Relaxed surfaces of BaIn3Ta4O12 (R-3m)

Miller indices refer to the conventional cell with roughly a = 7.5 Å, c = 18.4 Å. A slab's termination, or an adsorbate's site, needn't be the most stable one. Unless it was free, the lattice is the bulk crystal's, which may come from another functional.

A (0001) slab (4 Ba, 12 In, 48 O and 16 Ta atoms), relaxed in r2SCAN with the first 28 atoms held:
80
Lattice="7.5006 0 0 0 12.9914 0 0 0 28.1427" pbc="T T F"
Ta 0 2.165 12.169
Ba 3.75 2.165 12.169
Ta 1.875 5.413 12.169
Ta 5.625 5.413 12.169
Ba 0 8.661 12.169
Ta 3.75 8.661 12.169
Ta 1.875 11.909 12.169
Ta 5.625 11.909 12.169
O 1.418 0.819 12.543
O 6.083 0.819 12.543
O 3.75 4.859 12.543
O 2.333 7.314 12.543
O 5.168 7.314 12.543
O 0 11.354 12.543
O 0 2.727 14.071
O 1.388 5.132 14.071
O 6.112 5.132 14.071
O 3.75 9.223 14.071
O 2.362 11.628 14.071
O 5.139 11.628 14.071
In 1.875 1.083 15.255
In 5.625 1.083 15.255
Ta 0 4.33 15.255
In 3.75 4.33 15.255
In 1.875 7.578 15.255
In 5.625 7.578 15.255
In 0 10.826 15.255
Ta 3.75 10.826 15.255
O 0.006 0.045 7.685
O 3.753 7.458 7.822
O 3.744 4.603 8.235
In 1.824 3.365 8.36
In 5.7 3.393 8.449
In 2.195 9.156 8.685
In 5.308 9.157 8.701
In 3.752 12.276 8.827
In 0.004 6.396 8.882
Ta 3.746 6.233 9.2
Ta 0.006 12.99 9.433
O 0.009 1.711 10.206
O 2.183 5.762 10.2
O 5.312 5.759 10.191
O 1.52 12.125 10.182
O 5.986 12.139 10.181
O 3.745 8.079 10.3
O 1.428 3.512 11.791
O 6.071 3.51 11.775
O -0.001 5.972 11.778
O 2.327 10.019 11.809
O 5.173 10.02 11.797
O 3.75 12.467 11.763
O 1.293 3.423 16.34
O 5.927 3.428 16.292
O 5.314 10.093 16.335
O 7.393 5.877 16.379
O 3.911 12.521 16.37
O 2.519 10.129 16.467
O 2.295 1.225 17.816
O 6.089 7.901 17.906
Ta 5.617 3.283 18.12
O 3.705 3.757 18.055
Ta 5.629 9.776 18.142
O 1.499 7.833 18.176
Ta 3.718 12.938 18.178
O 0.007 10.285 18.351
Ta 1.818 3.189 18.504
O 4.979 1.387 18.581
O 7.359 2.601 18.567
Ta 0.029 6.519 18.551
O 5.997 5.025 18.681
O 5.19 11.652 18.697
O 1.396 5.095 18.769
O 3.915 9.212 18.812
Ta 1.927 9.703 18.781
O 2.424 11.73 18.895
Ba 0.045 0.034 19.136
Ba 3.778 6.485 19.063
O 2.084 2.577 20.133
O 7.143 6.932 20.201
O 1.694 9.495 20.48

A (0001) slab (4 Ba, 12 In, 48 O and 16 Ta atoms), relaxed in r2SCAN with the first 34 atoms held:
80
Lattice="7.5006 0 0 0 12.9914 0 0 0 26.614" pbc="T T F"
O 1.418 3.512 11.796
O 6.083 3.512 11.796
O 0 5.968 11.796
O 2.333 10.008 11.796
O 5.168 10.008 11.796
O 3.75 12.463 11.796
Ta 0 2.165 12.169
Ba 3.75 2.165 12.169
Ta 1.875 5.413 12.169
Ta 5.625 5.413 12.169
Ba 0 8.661 12.169
Ta 3.75 8.661 12.169
Ta 1.875 11.909 12.169
Ta 5.625 11.909 12.169
O 1.418 0.819 12.543
O 6.083 0.819 12.543
O 3.75 4.859 12.543
O 2.333 7.314 12.543
O 5.168 7.314 12.543
O 0 11.354 12.543
O 0 2.727 14.071
O 1.388 5.132 14.071
O 6.112 5.132 14.071
O 3.75 9.223 14.071
O 2.362 11.628 14.071
O 5.139 11.628 14.071
In 1.875 1.083 15.255
In 5.625 1.083 15.255
Ta 0 4.33 15.255
In 3.75 4.33 15.255
In 1.875 7.578 15.255
In 5.625 7.578 15.255
In 0 10.826 15.255
Ta 3.75 10.826 15.255
In 2.353 3.094 6.768
In 5.797 2.54 6.923
O 4.243 6.988 7.835
O 2.077 5.045 7.907
O 6.031 0.479 8.03
O 1.375 1.285 7.986
O 0.17 11.429 8.06
O 4.488 3.893 8.225
In 5.588 11.369 8.414
In 4.137 8.926 8.504
Ta 3.771 5.474 8.851
In 0.583 6.283 8.865
In 1.709 10.381 8.901
Ta 0.234 0.321 8.977
O 1.474 12.164 10.223
O 7.474 1.606 10.347
O 5.069 5.605 10.344
O 2.387 5.675 10.328
O 6.122 12.093 10.328
O 3.787 8.199 10.362
O 1.375 3.53 16.608
O 6.124 3.537 16.608
O 0.003 5.919 16.607
O 2.373 10.035 16.607
O 5.126 10.038 16.606
O 3.747 12.419 16.609
Ba 7.499 0.002 18.447
Ta 1.803 3.291 18.38
Ta 5.696 3.291 18.379
Ta 7.5 6.416 18.378
Ba 3.75 6.498 18.443
Ta 1.945 9.787 18.379
Ta 5.552 9.787 18.378
Ta 3.749 12.911 18.38
O 2.382 1.378 18.555
O 5.114 1.378 18.555
O 3.749 3.744 18.557
O 1.365 7.874 18.554
O 6.135 7.874 18.554
O 7.499 10.241 18.551
O 7.499 2.719 19.009
O 1.396 5.139 19.007
O 6.103 5.139 19.007
O 3.75 9.214 19.008
O 2.352 11.634 19.009
O 5.146 11.635 19.008

A (20-25) slab (5 Ba, 15 In, 60 O and 20 Ta atoms), relaxed in r2SCAN with the first 35 atoms held:
100
Lattice="7.5006 0 0 -3.7503 16.418 0 0 0 28.0084" pbc="T T F"
O 0 3.68 11.911
O 3.75 6.235 12.505
O -1.418 12.411 12.507
O 1.418 12.411 12.507
O 1.388 1.418 12.783
O 6.112 1.418 12.783
Ta 0 0 12.961
In 3.75 0 12.961
In -1.875 8.209 12.961
In 1.875 8.209 12.961
O -2.362 15 13.139
O 2.362 15 13.139
O 2.333 4.007 13.416
O 5.168 4.007 13.416
O 0 10.183 13.417
O 3.75 12.738 14.011
Ba 0 5.175 14.182
Ta 3.75 5.175 14.182
Ta -1.875 13.384 14.182
Ta 1.875 13.384 14.182
O 0 14.031 14.353
O 0 0.167 14.947
O 2.333 6.344 14.948
O 5.168 6.344 14.948
O -1.388 11.769 15.225
O 1.388 11.769 15.225
In 1.875 2.142 15.403
In 5.625 2.142 15.403
Ta 0 10.351 15.403
In 3.75 10.351 15.403
O -1.388 8.932 15.581
O 1.388 8.932 15.581
O 3.75 4.116 15.859
O -2.333 14.357 15.857
O 2.333 14.357 15.857
O -0.001 13.047 7.223
In 3.76 14.789 7.292
O -1.522 10.461 8.023
O 1.522 10.462 8.023
Ta 0 11.595 8.207
In 1.727 4.49 8.259
In 5.779 4.484 8.268
O 1.375 0.037 8.429
O 6.118 0.025 8.441
O 3.75 5.476 8.63
Ba 3.75 1.296 8.933
O 0 8.559 9.221
O 3.751 9.71 9.42
Ta -0.003 0.85 9.476
Ta -1.86 9.172 9.479
Ta 1.862 9.172 9.479
In -1.596 14.528 9.882
In 1.602 14.526 9.875
O 1.385 2.198 10.022
O 6.117 2.2 10.02
O -0.003 12.146 10.02
O 2.384 7.447 10.051
O 5.117 7.447 10.053
Ta 3.754 5.975 10.482
In 0.007 6.239 10.553
O 2.289 4.702 10.718
O 5.212 4.702 10.716
O 3.756 16.148 10.941
O -1.485 10.126 11.01
O 1.485 10.127 11.009
Ba 3.75 11.804 11.347
O 3.75 2.443 11.477
Ta 1.862 3.036 11.756
Ta 5.637 3.033 11.765
Ta 0.001 11.329 11.885
O -0.004 6.7 16.36
Ta 1.814 7.296 16.639
Ta 5.605 7.268 16.636
Ta 3.809 15.433 16.683
O 3.748 7.953 16.885
Ba 0.008 15.158 16.919
O 6.028 0.329 17.218
O 0.008 10.655 17.397
O 5.236 5.627 17.534
O 2.298 5.699 17.647
O -2.305 16.408 17.703
O 5.208 2.953 18.035
Ta 3.638 4.433 17.996
In 3.2 12.274 18.077
O 3.448 14.343 18.184
O 1.333 8.237 18.269
O -1.382 8.085 18.379
O 2.43 2.936 18.503
Ta 5.607 1.331 18.712
Ta -0.102 9.519 18.876
O 3.913 0.545 18.997
Ta 1.838 1.283 19.231
O -0.162 1.445 19.464
Ba 3.64 8.81 19.461
In -1.2 5.395 19.644
O 4.093 4.96 19.693
O -1.525 10.168 19.985
O 1.164 9.991 20.208
O 2.133 1.055 20.921
In -0.256 10.924 21.704

A (10-17) slab (5 Ba, 15 In, 60 O and 20 Ta atoms), relaxed in r2SCAN with the first 40 atoms held:
100
Lattice="7.5006 0 0 -3.7503 16.3649 0 0 0 28.048" pbc="T T F"
O 0 11.486 11.869
In 0 2.649 12.005
Ta 3.75 2.649 12.005
Ta -1.875 10.832 12.005
Ta 1.875 10.832 12.005
O 3.75 10.177 12.142
O 2.362 1.46 12.799
O 5.139 1.46 12.799
O 0 7.627 12.754
O -2.333 12.452 13.068
O 2.333 12.452 13.068
In 1.875 5.657 13.23
In 5.625 5.657 13.23
Ba 0 13.84 13.23
Ta 3.75 13.84 13.23
O -2.333 15.228 13.392
O 2.333 15.228 13.392
O 3.75 3.688 13.706
O -1.388 9.854 13.661
O 1.388 9.854 13.661
O 0 1.137 14.318
Ta 1.875 0.483 14.455
Ta 5.625 0.483 14.455
Ta 0 8.665 14.455
In 3.75 8.665 14.455
O 0 16.193 14.591
O -1.388 7.477 15.249
O 1.388 7.477 15.249
O 3.75 13.643 15.204
O 2.333 2.103 15.518
O 5.168 2.103 15.518
Ba 0 3.491 15.68
Ta 3.75 3.491 15.68
In -1.875 11.673 15.68
In 1.875 11.673 15.68
O 2.333 4.879 15.842
O 5.168 4.879 15.842
O -2.362 15.87 16.111
O 2.362 15.87 16.111
O 0 9.704 16.156
In -0.819 7.771 6.84
O 2.47 0.856 7.721
O 5.867 6.025 7.827
Ba 0.013 2.066 7.899
O 5.107 3.346 8.204
O 5.253 0.658 8.311
O 2.334 3.404 8.423
Ta 3.785 1.888 8.519
In 1.478 10.018 8.473
O 2.514 13.923 8.573
O -2.263 13.696 8.734
O -0.068 8.338 8.858
In -0.71 12.215 8.877
Ta 5.558 4.956 9.261
In 0.949 15.136 9.252
O -0.017 4.307 9.398
O 3.64 5.54 9.408
Ta 1.896 4.739 9.72
Ta 3.692 13.057 9.714
In -2.07 15.888 9.715
O 3.479 1.563 10.318
O -2.381 11.645 10.275
O 2.399 11.704 10.31
O 1.371 6.485 10.431
Ba 3.74 7.943 10.53
O -1.45 6.446 10.551
Ta -0.086 7.841 10.708
O 1.41 9.244 10.908
O 4.975 3.773 11.047
O -1.469 9.175 11.044
O 3.707 14.111 11.222
O 2.21 3.842 11.298
Ta 5.66 6.535 16.873
Ta 1.811 6.565 16.891
O 3.737 7.058 16.948
In -0.058 14.777 16.938
Ta 3.756 14.705 16.954
O -0.011 5.777 17.074
O 3.755 3.198 17.65
O -2.046 10.656 17.571
O -2.333 13.396 17.735
O 2.36 13.51 17.83
O -1.382 8.058 17.988
O 1.283 8.089 17.957
Ta -0.103 9.557 18.11
In 1.799 0.942 18.309
In 5.702 0.902 18.294
O 3.797 15.818 18.458
O 5.3 5.546 18.683
O 2.18 5.567 18.693
Ta 1.538 12.208 18.947
Ta 3.737 4.509 18.992
Ba 3.774 8.982 18.971
Ta -1.952 11.947 18.961
O 1.504 10.317 19.121
O -0.134 12.776 19.535
In -0.01 4.693 19.607
O 3.805 11.759 19.576
O -1.101 10.23 19.68
O 3.743 3.799 20.586
